Relaxed structures: P6/mmm NdGa2(10-12) on Fm-3m TiN(100)

1 cell of NdGa2(10-12) on 4 of TiN(100), with [1-210] along [001]; the film is strained by +0.0% and −0.4% in the plane and +0.2% along its normal. The learned potential PET-MAD placed the film on the substrate, for up to three pairs of terminations. DFT then relaxed up to 6 Å on each side of the interface, with the rest of the substrate held and the rest of the film rigid, and the same atoms of each slab alone.

The interface (14 Ga, 24 N, 7 Nd and 24 Ti atoms), relaxed in r2SCAN+rVV10:
69
Lattice="2.9929 2.9929 0 -5.9858 5.9858 0 0 0 38.4" pbc="T T F"
N -2.991 2.992 6.886
N 0.001 2.993 6.886
N -5.984 5.985 6.886
N -2.991 5.985 6.886
Ti -1.496 4.487 7.069
Ti 1.497 4.487 7.069
Ti -4.489 7.48 7.069
Ti -1.496 7.48 7.069
N -1.497 4.488 9.05
N 1.496 4.488 9.05
N -4.49 7.481 9.05
N -1.497 7.481 9.05
Ti -0.002 2.991 9.07
Ti 2.991 2.991 9.07
Ti -2.995 5.984 9.07
Ti -0.002 5.984 9.07
Ti 1.494 1.496 11.15
Ti -1.499 4.489 11.15
Ti 1.494 4.489 11.15
Ti -1.499 7.482 11.15
N -0.001 2.992 11.179
N 2.992 2.992 11.179
N -2.993 5.984 11.179
N 0 5.985 11.179
N 1.492 1.498 13.252
Ti 0.016 2.974 13.299
N -1.499 4.489 13.253
N 1.494 4.49 13.271
Ti -3.014 6.004 13.293
Ti -0.011 5.994 13.294
N -1.501 7.485 13.252
Ti -2.988 8.971 13.302
Ti 1.479 1.511 15.364
N 0.001 2.989 15.426
N 2.989 2.994 15.439
Ti -1.483 4.474 15.362
Ti 1.494 4.49 15.41
N -2.999 5.989 15.412
N 0 5.983 15.378
Ti -1.495 7.478 15.365
N -1.527 4.517 17.41
Ti -3.047 6.037 17.419
Ti -0.023 6.006 17.393
Ti 0.039 2.951 17.465
N -4.488 7.478 17.53
N -1.494 7.476 17.532
Ti -2.972 8.955 17.522
N 1.494 4.489 17.622
Ga -1.435 4.425 19.436
Ga -0.883 6.866 19.927
Nd 1.364 4.619 20.24
Ga -2.554 8.538 20.606
Ga 1.322 1.668 21.614
Nd -2.551 5.542 22.117
Ga -0.235 3.226 22.706
Ga 0.478 5.506 23.26
Nd 2.725 3.257 23.94
Ga -4.001 4.001 24.518
Ga -3.248 6.24 25.136
Nd -0.997 3.99 25.755
Ga 1.264 1.717 26.449
Ga 2.031 3.942 27.108
Nd -1.7 7.684 27.638
Ga 0.539 5.436 28.351
Ga -1.715 4.698 29.038
Nd 0.548 2.437 29.6
Ga -3.195 6.179 30.471
Ga -2.61 8.589 30.681
Nd -0.239 6.214 31.249

The strained slab of P6/mmm NdGa2(10-12) alone (14 Ga and 7 Nd atoms), relaxed in r2SCAN+rVV10:
21
Lattice="2.9929 2.9929 0 -5.9858 5.9858 0 0 0 25.6" pbc="T T F"
Ga -1.416 4.402 6.833
Ga -0.761 6.74 7.454
Nd 1.371 4.608 7.753
Ga -2.394 8.373 8.404
Ga 1.338 1.648 9.049
Nd -2.485 5.472 9.67
Ga -0.202 3.188 10.172
Ga 0.568 5.412 10.879
Nd 2.768 3.21 11.508
Ga -0.945 6.927 12.078
Ga -3.184 6.173 12.696
Nd -0.934 3.923 13.315
Ga 1.327 1.65 14.009
Ga 2.094 3.875 14.668
Nd -1.636 7.617 15.198
Ga 0.602 5.369 15.911
Ga -1.652 4.63 16.598
Nd 0.611 2.37 17.16
Ga -3.132 6.112 18.031
Ga -2.547 8.522 18.241
Nd -0.176 6.147 18.809

The interface (14 Ga, 24 N, 7 Nd and 24 Ti atoms), relaxed in r2SCAN+rVV10:
69
Lattice="2.9929 2.9929 0 -5.9858 5.9858 0 0 0 38.4" pbc="T T F"
N -2.991 2.992 6.863
N 0.001 2.993 6.863
N -5.984 5.985 6.863
N -2.991 5.985 6.863
Ti -1.496 4.487 7.045
Ti 1.497 4.487 7.045
Ti -4.489 7.48 7.045
Ti -1.496 7.48 7.045
Ti -0.002 2.991 9.046
Ti 2.991 2.991 9.046
N -1.497 4.488 9.026
N 1.496 4.488 9.026
Ti -2.995 5.984 9.046
Ti -0.002 5.984 9.046
N -4.49 7.481 9.026
N -1.497 7.481 9.026
Ti 1.494 1.496 11.126
Ti -1.499 4.489 11.126
Ti 1.494 4.489 11.126
Ti -1.499 7.482 11.126
N -0.001 2.992 11.156
N 2.992 2.992 11.156
N -2.993 5.984 11.156
N 0 5.985 11.156
N -1.502 4.493 13.234
N 1.495 4.488 13.223
N -4.485 7.475 13.233
N -1.501 7.484 13.24
Ti 0.016 2.975 13.277
Ti 2.98 3.002 13.283
Ti -3.01 6 13.278
Ti 0.006 5.977 13.284
N 0.005 2.985 15.337
Ti 1.467 4.516 15.336
Ti -4.453 7.443 15.342
Ti -1.522 4.512 15.372
N -2.994 5.984 15.416
N -0.005 5.988 15.39
Ti -1.485 7.469 15.375
N -2.993 8.976 15.405
Ti 0.08 2.91 17.286
Ti -0.026 6.009 17.398
N 1.495 1.495 17.503
Ti 2.983 3 17.486
N -1.489 4.479 17.518
N 1.475 4.509 17.517
Ti -3.033 6.023 17.522
N -1.498 7.481 17.539
Nd -0.861 3.846 19.796
Ga -4.343 7.33 19.889
Ga 2.386 3.592 20.72
Nd -1.42 7.399 21.054
Ga 0.833 5.145 21.959
Ga -1.46 4.444 22.598
Nd 0.817 2.168 23.137
Ga -2.982 5.968 23.655
Ga -2.146 8.125 24.45
Nd 0.055 5.922 24.968
Ga 2.305 3.672 25.586
Ga 0.066 2.918 26.205
Nd -3.616 6.607 26.873
Ga -1.418 4.395 27.545
Ga -0.588 6.558 28.402
Nd 1.642 4.337 28.687
Ga -2.202 8.172 29.313
Ga -4.465 7.443 29.941
Nd -2.256 5.232 30.776
Ga -0.079 3.055 30.963
Ga 0.6 5.37 31.506

The strained slab of P6/mmm NdGa2(10-12) alone (14 Ga and 7 Nd atoms), relaxed in r2SCAN+rVV10:
21
Lattice="2.9929 2.9929 0 -5.9858 5.9858 0 0 0 25.6" pbc="T T F"
Nd -0.644 3.624 6.913
Ga -4.245 7.225 7.459
Ga 2.32 3.653 7.657
Nd -1.434 7.409 8.568
Ga 0.834 5.14 9.104
Ga -1.421 4.402 9.795
Nd 0.813 2.171 10.445
Ga -2.948 5.928 10.969
Ga -2.146 8.12 11.7
Nd 0.085 5.889 12.263
Ga 2.335 3.639 12.882
Ga 0.096 2.885 13.5
Nd -3.586 6.574 14.168
Ga -1.388 4.362 14.841
Ga -0.558 6.525 15.697
Nd 1.672 4.304 15.982
Ga -2.172 8.139 16.608
Ga -4.435 7.41 17.236
Nd -2.226 5.199 18.071
Ga -0.049 3.022 18.258
Ga 0.63 5.337 18.802
